Relaxed crystal structures

Ce3PuO8 (Cmmm), relaxed in r2SCAN:
{"group": "Cmmm", "cell": {"a": 7.665, "b": 10.878, "c": 3.835}, "sites": [["Ce", "2a", 0, 0, 0], ["Ce", "4f", 0.25, 0.25, 0.5], ["Pu", "2b", 0.5, 0, 0], ["O", "4j", 0, 0.1249, 0.5], ["O", "4j", 0, 0.375, 0.5], ["O", "8p", 0.2473, 0.376, 0]]}

CeTh3O8 (Cmmm), relaxed in r2SCAN:
{"group": "Cmmm", "cell": {"a": 7.866, "b": 11.126, "c": 3.935}, "sites": [["Th", "2a", 0, 0, 0], ["Th", "4f", 0.25, 0.25, 0.5], ["Ce", "2b", 0.5, 0, 0], ["O", "4j", 0, 0.1253, 0.5], ["O", "4j", 0, 0.3775, 0.5], ["O", "8p", 0.2472, 0.376, 0]]}

Th3UO8 (Cmmm), relaxed in r2SCAN:
{"group": "Cmmm", "cell": {"a": 7.923, "b": 11.153, "c": 3.912}, "sites": [["Th", "2a", 0, 0, 0], ["Th", "4f", 0.25, 0.25, 0.5], ["U", "2b", 0.5, 0, 0], ["O", "4j", 0, 0.1261, 0.5], ["O", "4j", 0, 0.3785, 0.5], ["O", "8p", 0.2484, 0.3757, 0]]}

Th3PaO8 (Cmmm), relaxed in r2SCAN:
{"group": "Cmmm", "cell": {"a": 7.861, "b": 11.162, "c": 3.956}, "sites": [["Th", "2a", 0, 0, 0], ["Th", "4f", 0.25, 0.25, 0.5], ["Pa", "2b", 0.5, 0, 0], ["O", "4j", 0, 0.125, 0.5], ["O", "4j", 0, 0.3767, 0.5], ["O", "8p", 0.2471, 0.3756, 0]]}

Th3HfO8 (Cmmm), relaxed in r2SCAN:
{"group": "Cmmm", "cell": {"a": 7.692, "b": 10.957, "c": 3.894}, "sites": [["Th", "2a", 0, 0, 0], ["Th", "4f", 0.25, 0.25, 0.5], ["Hf", "2b", 0.5, 0, 0], ["O", "4j", 0, 0.1251, 0.5], ["O", "4j", 0, 0.3849, 0.5], ["O", "8p", 0.2357, 0.3796, 0]]}

Th3PaO8 (R-3m), relaxed in r2SCAN:
{"group": "R-3m", "cell": {"a": 3.948, "c": 38.532}, "sites": [["Pa", "3a", 0, 0, 0], ["Th", "3b", 0, 0, 0.5], ["Th", "6c", 0, 0, 0.2509], ["O", "6c", 0, 0, 0.0612], ["O", "6c", 0, 0, 0.1878], ["O", "6c", 0, 0, 0.3135], ["O", "6c", 0, 0, 0.4369]]}

Th3PaO8 (P4/mmm), relaxed in r2SCAN:
{"group": "P4/mmm", "cell": {"a": 3.938, "c": 11.161}, "sites": [["Pa", "1a", 0, 0, 0], ["Th", "1b", 0, 0, 0.5], ["Th", "2h", 0.5, 0.5, 0.2482], ["O", "4i", 0, 0.5, 0.1224], ["O", "4i", 0, 0.5, 0.3741]]}

Th3PaO8 (Cmmm), relaxed in r2SCANh:
{"group": "Cmmm", "cell": {"a": 7.844, "b": 11.142, "c": 3.957}, "sites": [["Th", "2a", 0, 0, 0], ["Th", "4f", 0.25, 0.25, 0.5], ["Pa", "2b", 0.5, 0, 0], ["O", "4j", 0, 0.1248, 0.5], ["O", "4j", 0, 0.3765, 0.5], ["O", "8p", 0.2472, 0.3754, 0]]}
